Relaxed crystal structures

Ti6Sb2H (P-4m2), relaxed in PBEsol:
{"group": "P-4m2", "cell": {"a": 5.198, "c": 5.15}, "sites": [["Ti", "4j", 0.2511, 0, 0.2594], ["Ti", "1b", 0.5, 0.5, 0], ["Ti", "1c", 0.5, 0.5, 0.5], ["Sb", "2g", 0, 0.5, 0.2465], ["H", "1a", 0, 0, 0]]}
